Relaxed structures from a DFT study of an adlayer of CH3 on Ru(10-11)

They can include metastable forms and reference structures, such as a clean host or a free molecule. Learned potentials proposed many of the starting structures, and made any amorphous part.

A slab (C13H39Ru56), relaxed in rev-vdW-DF2 with the first 28 atoms held:
108
Lattice="9.7555 0 0 -4.8777 9.4871 0 0 0 22.5" pbc="T T F"
Ru 3.493 0 6
Ru 8.371 1.355 6
Ru 3.493 2.711 6
Ru -1.385 4.066 6
Ru 3.493 5.421 6
Ru -1.385 6.777 6
Ru 3.493 8.132 6
Ru 0.866 0 6.343
Ru 5.743 1.355 6.343
Ru 0.866 2.711 6.343
Ru 5.744 4.066 6.343
Ru 0.866 5.421 6.343
Ru 5.744 6.777 6.343
Ru 0.866 8.132 6.343
Ru 7.241 0 8.058
Ru 2.363 1.355 8.058
Ru 7.241 2.711 8.058
Ru 2.363 4.066 8.058
Ru -2.515 5.421 8.058
Ru 2.363 6.777 8.058
Ru -2.515 8.132 8.058
Ru 4.614 0 8.401
Ru -0.264 1.355 8.401
Ru 4.614 2.711 8.401
Ru -0.264 4.066 8.401
Ru 4.614 5.421 8.401
Ru -0.264 6.777 8.401
Ru 4.614 8.132 8.401
Ru 1.225 0.017 10.096
Ru 6.115 1.37 10.142
Ru 1.239 2.686 10.083
Ru 1.218 5.417 10.126
Ru 6.116 6.779 10.123
Ru 1.215 8.127 10.113
Ru 6.115 4.065 10.151
Ru 3.48 1.376 10.509
Ru -1.405 2.749 10.469
Ru 3.477 4.091 10.484
Ru -1.449 5.426 10.508
Ru 3.469 6.806 10.508
Ru -1.428 8.154 10.485
Ru 3.455 9.481 10.482
Ru 0.186 1.393 12.024
Ru 5.047 5.477 12.042
Ru 5.037 0.014 12.074
Ru 5.013 2.758 12.118
Ru 0.227 4.073 12.074
Ru 5.145 8.18 12.069
Ru 0.164 6.767 12.184
Ru 2.421 5.464 12.5
H -1.431 8.054 12.505
Ru 7.203 1.332 12.578
Ru 2.453 2.749 12.723
Ru 2.506 8.144 12.664
Ru 2.403 0.089 12.769
Ru 7.511 3.937 12.928
Ru -2.53 6.728 12.907
H 0.071 2.423 13.511
C 0.736 8.116 13.577
C -1.089 2.299 13.724
H 5.171 3.483 13.725
C -0.418 4.995 13.739
H 4.568 8.691 13.681
H 0.062 9.114 13.747
H 8.452 1.094 13.767
H -1.605 5.282 13.902
H -0.084 6.083 13.887
C 4.024 3.252 14.008
C 5.278 6.084 13.978
C -4.099 9.097 14.008
H 4.492 6.803 14.157
H 3.798 4.23 14.417
H 6.204 6.613 14.414
H 0.399 0.512 14.498
C 6.368 1.171 14.621
C 2.233 5.636 14.63
H 0.671 7.837 14.636
H 5.445 1.719 14.699
H -0.132 4.617 14.731
H 5.199 5.249 14.669
C 3.161 0.261 14.815
H -1.007 2.393 14.818
C 1.66 2.654 14.83
H -3.85 8.403 14.811
H 6.171 0.162 14.946
H 4.134 2.571 14.851
C 3.058 8.343 14.889
H 3.572 1.245 14.952
H 0.831 3.341 14.989
H 1.911 4.671 14.993
H 1.517 6.372 15.001
H 1.302 1.663 15.091
C 6.965 3.94 15.084
H 3.191 5.865 15.106
C -1.873 6.946 15.098
H -0.877 7.366 15.104
H -0.936 9.048 15.094
H 3.837 7.661 15.241
H 3.39 9.35 15.157
H 7.093 1.577 15.328
H 6.136 3.283 15.331
H 6.7 4.929 15.436
H 2.189 8.127 15.519
H 2.367 0.139 15.559
H 2.428 2.907 15.568
H -1.821 5.999 15.636
H 7.831 3.618 15.681
H -2.53 7.61 15.669

A slab (C13H39Ru56), relaxed in rev-vdW-DF2 with the first 28 atoms held:
108
Lattice="9.7555 0 0 -4.8777 9.4871 0 0 0 22.5" pbc="T T F"
Ru 3.493 0 6
Ru 8.371 1.355 6
Ru 3.493 2.711 6
Ru -1.385 4.066 6
Ru 3.493 5.421 6
Ru -1.385 6.777 6
Ru 3.493 8.132 6
Ru 0.866 0 6.343
Ru 5.743 1.355 6.343
Ru 0.866 2.711 6.343
Ru 5.744 4.066 6.343
Ru 0.866 5.421 6.343
Ru 5.744 6.777 6.343
Ru 0.866 8.132 6.343
Ru 7.241 0 8.058
Ru 2.363 1.355 8.058
Ru 7.241 2.711 8.058
Ru 2.363 4.066 8.058
Ru -2.515 5.421 8.058
Ru 2.363 6.777 8.058
Ru -2.515 8.132 8.058
Ru 4.614 0 8.401
Ru -0.264 1.355 8.401
Ru 4.614 2.711 8.401
Ru -0.264 4.066 8.401
Ru 4.614 5.421 8.401
Ru -0.264 6.777 8.401
Ru 4.614 8.132 8.401
Ru 1.243 0.021 10.088
Ru 6.109 1.374 10.117
Ru 1.218 2.715 10.119
Ru 6.1 4.066 10.08
Ru 1.212 5.419 10.15
Ru 1.214 8.124 10.097
Ru 6.143 6.754 10.169
Ru 8.357 0.018 10.449
Ru 3.455 1.393 10.501
Ru 8.348 2.712 10.471
Ru 3.461 4.073 10.529
Ru -1.41 5.404 10.477
Ru 3.481 6.746 10.461
Ru -1.432 8.163 10.467
Ru 5.07 0.011 12.057
Ru 5.099 2.719 12.1
Ru 0.177 4.081 12.08
Ru 0.015 6.788 12.086
Ru 5.048 8.122 12.113
Ru 5.052 5.45 12.2
Ru 0.252 1.404 12.254
Ru 2.405 8.127 12.449
H 8.505 0.005 12.578
H -1.228 2.636 12.622
Ru 7.326 4.09 12.596
Ru 2.446 5.422 12.604
Ru -2.426 9.456 12.664
H 3.804 1.24 12.803
Ru 7.291 1.304 12.809
Ru 2.523 2.76 12.77
Ru -2.485 6.773 12.782
H 1.388 6.711 13.158
C 3.843 6.838 13.283
C -4.19 9.337 13.549
C 1.209 9.478 13.764
H 5.196 2.825 13.883
C 5.752 3.855 13.884
H 4.931 4.648 13.948
C 0.735 2.369 14.038
H 1.441 3.328 14.048
C -0.534 7 14.061
H 1.806 8.509 14.136
H -0.126 2.928 14.382
H 3.972 6.911 14.368
H -1.651 6.996 14.358
C -1.536 4.326 14.541
H -0.478 4.593 14.498
H -0.241 7.964 14.468
H -4.498 9.361 14.602
H 5.612 0.226 14.729
H -0.159 6.203 14.701
C 3.354 2.82 14.844
C 2.135 5.514 14.791
C -2.012 9.456 14.803
C 7.785 1.193 14.944
H 1.053 1.73 14.863
H 6.067 3.779 14.937
C -3.457 6.724 14.855
H 3.922 0.168 14.985
H 4.074 2.014 15
H 5.666 5.852 15
H 5.689 7.618 14.966
H -1.655 3.385 15.078
H 3.819 3.774 15.066
H -2.04 5.093 15.123
H 1.83 6.526 15.089
H 8.737 1.669 15.171
H 1.386 4.81 15.186
H 7.866 0.156 15.301
H 2.295 0.742 15.317
H 3.086 5.313 15.294
H -2.275 8.517 15.278
H 6.988 1.689 15.522
H 2.552 2.688 15.578
H -2.732 6.719 15.685
H 4.088 7.718 16.864
H 2.358 8.027 17.217
C 3.309 7.675 17.636
H 3.195 6.64 17.977
H 3.595 8.315 18.479
